Monoclinic Hg3AsCl2Br from first principles

This crystal was derived from Cd3AsCl2Br (Pm; itself a constructed crystal) by replacing Cd by Hg.

Method
The geometry is from PBEsol (VASP, 500 eV cutoff) under symmetry constraints. Single-point runs followed with the hybrid HSE06 (VASP) and r2SCAN (VASP). Values from the machine-learned potential MACE-MPA-0 follow a separate relaxation.

Computing times, on virtual CPUs of a shared AMD EPYC server
Method | k-points | One run
PBEsol (VASP) | 6×9×5 | 4.2 min on 2 CPUs
r2SCAN (VASP) | 6×9×5 | 5 min on 6 CPUs
v2-sregTM (VASP) | 6×9×5 | 2.5 min on 2 CPUs
B3LYP (VASP) | 3×5×3 | 3.1 min on 16 CPUs
HSE06 (VASP) | 3×5×3 | 7.3 min on 16 CPUs
MACE-MPA-0 | n/a | under 1 s on 1 CPU
One run is the wall time to compute the 7-atom cell from scratch, at fixed geometry with those k-points, plus any analysis of its bands, orbitals and charges, which differs between methods.

A machine-learned potential finds that this structure, once disturbed, distorts and gains at least 35 meV per atom. Spin-orbit coupling is left out of the properties listed below, though the crystal holds Hg. The formation energy's elemental references include the Br2 molecule.

Structure
Monoclinic, Pm (No. 6), with a = 6.923 Å, b = 4.568 Å, c = 6.933 Å, β = 105.3°
Cl 1a (0.437, 0, 0.143), 1b (0.298, 1/2, 0.701)
As 1a (0.803, 0, 0.630)
Br 1b (0.919, 1/2, 0.126)
Hg 1a (0.091, 0, 0.933), 1a (0.539, 0, 0.815), 1b (0.857, 1/2, 0.488)

Stability
At 0 K, MACE-MPA-0 finds a vibration that is very soft or unstable.

Properties
Method | Band gap (eV) | Formation energy (eV/atom) | Volume per atom (Å³)
PBEsol | 0.28 | −0.407 | 30.21
HSE06 | 1.09 | n/a | n/a
MACE-MPA-0 | n/a | −0.454 | 34.46
r2SCAN | 0.58 | n/a | n/a

The PBEsol gap is so narrow that the bands may be crossed or inverted.